Relaxed structures from a DFT study of interstitial F next to interstitial H in SiGe (F-43m); an ordered alloy

They can include metastable forms, forms that only their symmetry keeps from distorting, and reference structures, such as a clean host or a free molecule. Many lattices were held, and may come from another functional. Learned potentials proposed many of the starting structures, and made any amorphous part.

A supercell with the defect (1 F, 108 Ge, 1 H and 108 Si atoms), relaxed in r2SCAN:
218
Lattice="-0.0001 0 -16.6403 16.6402 0 0.0001 0 -16.6402 0" pbc="T T T"
Ge -0.001 -11.091 -16.638
Ge 2.771 -8.319 -16.638
Si 1.381 -15.254 -15.261
Si 6.936 -15.256 -15.267
Si 12.499 -15.255 -15.273
Si 4.161 -12.481 -15.253
Si 9.711 -12.476 -15.261
Si 15.253 -12.479 -15.255
Si 1.386 -9.706 -15.253
Si 6.934 -9.701 -15.261
Si 12.481 -9.707 -15.255
Si 4.158 -6.933 -15.255
Si 9.708 -6.936 -15.257
Si 15.253 -6.933 -15.255
Si 1.387 -4.161 -15.255
Si 6.934 -4.179 -15.273
Si 12.478 -4.158 -15.252
Si 4.155 -1.391 -15.261
Si 9.71 -1.39 -15.269
Si 15.256 -1.388 -15.257
Ge -0.001 -13.867 -13.87
Ge 5.551 -13.871 -13.87
Ge 11.131 -13.854 -13.903
Ge 2.774 -11.094 -13.868
Ge 8.322 -11.084 -13.877
Ge 13.871 -11.09 -13.866
Ge 0 -8.32 -13.868
Ge 5.547 -8.319 -13.87
Ge 11.097 -8.321 -13.869
Ge 2.77 -5.551 -13.866
Ge 8.322 -5.552 -13.872
Ge 13.867 -5.547 -13.868
Ge 0.001 -2.777 -13.869
Ge 5.534 -2.812 -13.904
Ge 11.092 -2.772 -13.864
Ge 2.764 -0.002 -13.877
Ge 8.325 -0.005 -13.896
Ge 13.873 -0.002 -13.872
Si 15.253 -15.253 -12.482
Si 4.135 -15.244 -12.497
Si 9.759 -15.23 -12.532
Si 1.381 -12.475 -12.483
Si 6.924 -12.455 -12.497
Si 12.487 -12.475 -12.485
Si 4.155 -9.701 -12.483
Si 9.708 -9.705 -12.482
Si 15.254 -9.704 -12.482
Si 1.384 -6.934 -12.482
Si 6.932 -6.933 -12.483
Si 12.483 -6.936 -12.482
Si 4.155 -4.167 -12.485
Si 9.71 -4.175 -12.484
Si 15.256 -4.163 -12.482
Si 1.385 -1.388 -12.482
Si 6.909 -1.439 -12.533
Si 12.495 -1.39 -12.484
Ge 8.38 -13.779 -11.154
Ge 5.458 -0.061 -11.155
Ge 2.76 -13.867 -11.095
Ge 13.87 -13.864 -11.094
Ge 5.546 -11.08 -11.095
Ge 11.104 -11.084 -11.094
Ge 16.637 -11.09 -11.094
Ge 2.77 -8.317 -11.094
Ge 8.322 -8.317 -11.095
Ge 13.871 -8.319 -11.094
Ge -0.001 -5.551 -11.094
Ge 5.543 -5.55 -11.094
Ge 11.099 -5.552 -11.095
Ge 2.764 -2.784 -11.094
Ge 8.325 -2.804 -11.098
Ge 13.872 -2.779 -11.095
Ge 11.124 -0.005 -11.098
Ge 16.637 -0.002 -11.095
F 8.277 -16.597 -11.05
Si 7.291 -15.612 -10.063
Si 1.377 -15.252 -9.706
Si 12.493 -15.256 -9.71
Si 9.722 -12.454 -9.698
Si 15.253 -12.476 -9.708
Si 4.108 -12.428 -9.726
Si 1.37 -9.691 -9.711
Si 6.932 -9.698 -9.706
Si 12.486 -9.701 -9.708
Si 4.156 -6.933 -9.708
Si 9.708 -6.933 -9.707
Si 15.255 -6.935 -9.707
Si 1.381 -4.166 -9.708
Si 6.936 -4.173 -9.71
Si 12.497 -4.177 -9.708
Si 4.134 -1.401 -9.698
Si 9.757 -1.437 -9.684
Si 15.253 -1.389 -9.706
H 6.283 -14.612 -9.044
Ge 11.096 -13.871 -8.324
Ge 16.636 -13.866 -8.318
Ge 2.743 -11.063 -8.311
Ge 8.321 -11.08 -8.319
Ge 13.866 -11.092 -8.318
Ge 5.546 -8.316 -8.318
Ge 11.096 -8.319 -8.32
Ge 16.635 -8.315 -8.318
Ge 13.874 -5.555 -8.319
Ge 2.772 -5.546 -8.318
Ge 8.321 -5.55 -8.316
Ge -0.001 -2.777 -8.32
Ge 5.551 -2.776 -8.324
Ge 11.13 -2.81 -8.306
Ge 2.761 0 -8.318
Ge 13.87 -0.001 -8.316
Ge 8.382 -0.061 -8.229
Ge 5.365 -13.686 -8.14
Si 4.107 -15.269 -6.88
Si 15.253 -15.254 -6.93
Si 9.723 -15.244 -6.907
Si 1.377 -12.477 -6.93
Si 12.479 -12.482 -6.935
Si 6.949 -12.428 -6.881
Si 4.157 -9.697 -6.931
Si 9.709 -9.701 -6.929
Si 15.251 -9.704 -6.932
Si 1.384 -6.93 -6.932
Si 6.934 -6.933 -6.93
Si 12.481 -6.933 -6.933
Si 4.162 -4.159 -6.935
Si 9.711 -4.167 -6.93
Si 15.253 -4.161 -6.933
Si 1.381 -1.388 -6.929
Si 6.924 -1.402 -6.908
Si 12.487 -1.391 -6.93
Ge 2.741 -13.858 -5.513
Ge 8.321 -13.867 -5.533
Ge 13.867 -13.866 -5.545
Ge 5.538 -11.062 -5.514
Ge 11.095 -11.094 -5.547
Ge 16.636 -11.091 -5.543
Ge 2.771 -8.316 -5.544
Ge 8.321 -8.318 -5.542
Ge 13.865 -8.319 -5.544
Ge 11.094 -5.55 -5.543
Ge -0.001 -5.545 -5.544
Ge 5.546 -5.546 -5.545
Ge 2.774 -2.775 -5.547
Ge 8.322 -2.785 -5.536
Ge 13.87 -2.774 -5.543
Ge 5.547 -0.001 -5.533
Ge 11.105 -0.002 -5.536
Ge 16.638 -0.001 -5.542
Si 6.932 -15.252 -4.151
Si 12.487 -15.254 -4.154
Si 9.709 -12.475 -4.154
Si 15.251 -12.478 -4.158
Si 1.385 -9.705 -4.159
Si 12.48 -9.706 -4.16
Si 4.158 -6.931 -4.158
Si 9.709 -6.934 -4.158
Si 15.252 -6.932 -4.159
Si 1.386 -4.159 -4.16
Si 6.934 -4.167 -4.154
Si 12.481 -4.161 -4.161
Si 4.155 -1.389 -4.154
Si 9.708 -1.388 -4.158
Si 15.254 -1.389 -4.158
Si 1.37 -15.257 -4.143
Si 4.156 -12.476 -4.15
Si 6.936 -9.691 -4.144
Ge 5.546 -13.866 -2.768
Ge 11.097 -13.868 -2.771
Ge 16.635 -13.865 -2.767
Ge 2.771 -11.091 -2.768
Ge 8.321 -11.09 -2.77
Ge 13.866 -11.091 -2.772
Ge 5.545 -8.315 -2.768
Ge 11.095 -8.32 -2.773
Ge 16.638 -8.318 -2.771
Ge 8.321 -5.551 -2.772
Ge 2.771 -5.546 -2.772
Ge 13.868 -5.547 -2.772
Ge 0 -2.775 -2.773
Ge 5.548 -2.777 -2.771
Ge 11.096 -2.776 -2.773
Ge 2.77 -0.001 -2.77
Ge 8.322 -0.002 -2.77
Ge 13.871 -0.001 -2.772
Si 4.156 -15.254 -1.386
Si 9.709 -15.253 -1.386
Si 15.255 -15.254 -1.389
Si 1.384 -12.478 -1.384
Si 6.934 -12.477 -1.386
Si 12.481 -12.479 -1.387
Si 4.158 -9.705 -1.384
Si 9.709 -9.704 -1.388
Si 15.253 -9.706 -1.386
Si 1.386 -6.933 -1.386
Si 6.934 -6.935 -1.389
Si 12.481 -6.933 -1.387
Si 4.159 -4.161 -1.387
Si 9.708 -4.164 -1.39
Si 15.253 -4.161 -1.387
Si 1.384 -1.389 -1.388
Si 6.933 -1.389 -1.386
Si 12.484 -1.388 -1.39
Ge 2.773 -13.866 0.002
Ge 8.322 -13.864 -0.003
Ge 13.876 -13.867 -0.007
Ge 5.546 -11.092 0.001
Ge 11.094 -11.09 -0.003
Ge 8.322 -8.319 -0.004
Ge 13.868 -8.32 0
Ge 5.547 -5.556 -0.008
Ge 0 -5.547 0
Ge 11.096 -5.548 0.001
Ge 2.77 -2.774 -0.003
Ge 8.323 -2.78 -0.005
Ge 13.868 -2.776 0.001
Ge -0.001 -0.001 -0.004
Ge 5.544 -0.002 -0.003
Ge 11.1 -0.003 -0.005

A supercell with the defect (1 F, 108 Ge and 108 Si atoms, charge -1), relaxed in r2SCAN:
217
Lattice="-0.0001 0 -16.6403 16.6402 0 0.0001 0 -16.6402 0" pbc="T T T"
Ge 0.005 -11.098 -16.626
Ge 5.547 -11.095 -16.636
Ge 11.095 -5.547 -16.636
Ge 11.098 -0.004 -16.626
Ge 11.076 -11.076 -16.541
Si 1.378 -15.251 -15.257
Si 6.938 -15.251 -15.256
Si 12.499 -15.219 -15.288
Si 4.159 -12.48 -15.252
Si 15.219 -12.499 -15.288
Si 6.931 -9.7 -15.252
Si 4.158 -6.931 -15.253
Si 9.7 -6.931 -15.252
Si 15.251 -6.938 -15.256
Si 1.384 -4.157 -15.254
Si 6.931 -4.159 -15.253
Si 12.48 -4.159 -15.252
Si 4.157 -1.384 -15.254
Si 15.25 -1.378 -15.257
Si 9.694 -12.487 -15.214
Si 1.391 -9.709 -15.249
Si 12.487 -9.694 -15.214
Si 9.709 -1.391 -15.25
Ge 2.769 -16.637 -13.87
Ge 13.857 -16.625 -13.882
Ge 5.548 -13.869 -13.867
Ge 11.098 -13.881 -13.862
Ge 16.625 -13.857 -13.882
Ge 2.776 -11.094 -13.862
Ge 8.306 -11.093 -13.853
Ge 13.881 -11.098 -13.862
Ge 0.001 -8.322 -13.866
Ge 5.544 -8.32 -13.864
Ge 11.093 -8.306 -13.854
Ge 2.771 -5.544 -13.868
Ge 8.32 -5.543 -13.864
Ge 13.868 -5.548 -13.867
Ge 5.544 -2.771 -13.868
Ge 11.094 -2.776 -13.862
Ge 16.637 -2.769 -13.87
Ge 8.322 -0.001 -13.866
Si 4.157 -15.253 -12.483
Si 9.709 -15.258 -12.476
Si 15.25 -15.251 -12.489
Si 1.378 -12.481 -12.489
Si 6.924 -12.479 -12.472
Si 12.48 -12.48 -12.482
Si 4.16 -9.706 -12.477
Si 9.705 -9.705 -12.477
Si 15.258 -9.709 -12.476
Si 1.386 -6.932 -12.481
Si 6.933 -6.933 -12.48
Si 12.479 -6.925 -12.472
Si 4.159 -4.159 -12.481
Si 9.706 -4.16 -12.477
Si 15.253 -4.157 -12.483
Si 1.384 -1.385 -12.483
Si 6.932 -1.386 -12.481
Si 12.481 -1.378 -12.489
Ge 16.637 -16.637 -11.098
Ge 2.767 -13.866 -11.1
Ge 8.32 -13.868 -11.093
Ge 13.867 -13.867 -11.095
Ge 0.005 -11.094 -11.091
Ge 5.544 -11.093 -11.089
Ge 11.095 -11.095 -11.092
Ge 2.774 -8.318 -11.093
Ge 8.32 -8.319 -11.09
Ge 13.868 -8.32 -11.093
Ge -0.001 -5.544 -11.096
Ge 5.547 -5.547 -11.093
Ge 11.093 -5.544 -11.089
Ge 2.772 -2.772 -11.095
Ge 8.318 -2.774 -11.093
Ge 13.865 -2.767 -11.1
Ge 5.544 0 -11.096
Ge 11.094 -0.005 -11.091
Si 1.384 -15.253 -9.71
Si 6.931 -15.254 -9.708
Si 12.48 -15.255 -9.708
Si 4.153 -12.481 -9.714
Si 9.707 -12.481 -9.706
Si 15.255 -12.48 -9.708
Si 1.39 -9.706 -9.707
Si 6.934 -9.708 -9.705
Si 12.481 -9.707 -9.706
Si 4.161 -6.933 -9.706
Si 9.708 -6.934 -9.705
Si 15.254 -6.931 -9.708
Si 1.386 -4.159 -9.708
Si 6.934 -4.162 -9.706
Si 12.481 -4.153 -9.714
Si 4.159 -1.387 -9.708
Si 9.706 -1.39 -9.707
Si 15.253 -1.384 -9.71
Ge 0 -13.869 -8.319
Ge 5.54 -13.867 -8.327
Ge 11.095 -13.872 -8.32
Ge 2.778 -11.093 -8.323
Ge 8.32 -11.095 -8.318
Ge 13.872 -11.095 -8.32
Ge 0.003 -8.32 -8.323
Ge 5.55 -8.32 -8.317
Ge 11.095 -8.32 -8.317
Ge 2.774 -5.547 -8.32
Ge 8.32 -5.55 -8.317
Ge 13.867 -5.54 -8.327
Ge 0 -2.771 -8.323
Ge 5.547 -2.775 -8.32
Ge 11.093 -2.778 -8.323
Ge 2.771 0 -8.323
Ge 8.32 -0.003 -8.323
Ge 13.869 0 -8.319
Si 4.159 -15.254 -6.936
Si 9.7 -15.255 -6.936
Si 15.251 -15.251 -6.929
Si 1.395 -12.48 -6.943
Si 6.924 -12.485 -6.943
Si 12.48 -12.48 -6.937
Si 4.162 -9.708 -6.933
Si 9.715 -9.715 -6.932
Si 15.255 -9.7 -6.936
Si 1.387 -6.933 -6.934
Si 6.939 -6.939 -6.927
Si 12.485 -6.924 -6.943
Si 4.161 -4.162 -6.934
Si 9.708 -4.162 -6.933
Si 15.254 -4.159 -6.936
Si 1.386 -1.386 -6.935
Si 6.933 -1.387 -6.934
Si 12.479 -1.395 -6.943
Ge 8.31 -13.865 -5.557
Ge 0.014 -11.093 -5.562
Ge 13.865 -8.31 -5.557
Ge 11.093 -0.014 -5.562
Ge 2.775 -13.868 -5.546
Ge 13.866 -13.866 -5.539
Ge 5.549 -11.095 -5.547
Ge 11.099 -11.099 -5.547
Ge 2.777 -8.319 -5.547
Ge 8.328 -8.327 -5.54
Ge 0.003 -5.544 -5.547
Ge 5.55 -5.55 -5.546
Ge 11.095 -5.549 -5.547
Ge 2.774 -2.774 -5.549
Ge 8.32 -2.777 -5.547
Ge 13.868 -2.774 -5.546
Ge 0.001 -0.002 -5.545
Ge 5.544 -0.003 -5.547
Si 1.391 -15.258 -4.158
Si 6.931 -15.255 -4.167
Si 12.487 -15.293 -4.173
Si 4.162 -12.481 -4.16
Si 9.705 -12.514 -4.162
Si 15.293 -12.487 -4.173
Si 1.39 -9.706 -4.162
Si 6.935 -9.715 -4.152
Si 12.514 -9.705 -4.162
Si 4.162 -6.934 -4.159
Si 9.715 -6.935 -4.152
Si 15.255 -6.931 -4.167
Si 1.39 -4.16 -4.161
Si 6.934 -4.162 -4.159
Si 12.481 -4.161 -4.16
Si 4.16 -1.39 -4.161
Si 9.706 -1.39 -4.162
Si 15.258 -1.391 -4.158
Ge 11.076 -13.967 -2.791
Ge 0.005 -13.881 -2.769
Ge 5.547 -13.871 -2.772
Ge 2.775 -11.095 -2.772
Ge 8.32 -11.099 -2.767
Ge 13.967 -11.076 -2.791
Ge 0.014 -8.306 -2.775
Ge 5.55 -8.32 -2.772
Ge 11.099 -8.32 -2.767
Ge 2.778 -5.544 -2.774
Ge 8.32 -5.549 -2.772
Ge 13.871 -5.547 -2.772
Ge 0.005 -2.776 -2.773
Ge 5.544 -2.778 -2.774
Ge 11.095 -2.775 -2.772
Ge 2.776 -0.005 -2.773
Ge 8.306 -0.013 -2.774
Ge 13.881 -0.005 -2.769
F 11.247 -11.248 -2.62
Si 12.313 -12.313 -1.555
Si 4.159 -15.255 -1.387
Si 9.694 -15.293 -1.38
Si 15.219 -15.219 -1.368
Si 1.385 -12.48 -1.387
Si 6.93 -12.48 -1.387
Si 4.162 -9.707 -1.386
Si 9.705 -9.705 -1.353
Si 15.293 -9.694 -1.38
Si 1.395 -6.925 -1.388
Si 6.924 -6.924 -1.382
Si 12.48 -6.93 -1.387
Si 4.153 -4.153 -1.386
Si 9.707 -4.161 -1.386
Si 15.255 -4.159 -1.387
Si 1.378 -1.378 -1.386
Si 6.925 -1.395 -1.388
Si 12.48 -1.385 -1.387
Ge 13.766 -13.766 -0.101
Ge 16.625 -16.625 -0.009
Ge 2.772 -13.867 0.001
Ge 8.328 -13.865 -0.001
Ge 2.774 -8.321 0.001
Ge 8.31 -8.31 -0.002
Ge 13.866 -8.328 -0.001
Ge 0 -5.548 0.002
Ge 5.54 -5.54 0
Ge 2.767 -2.767 -0.002
Ge 8.321 -2.774 0.001
Ge 13.867 -2.772 0
Ge 5.548 0 0.002
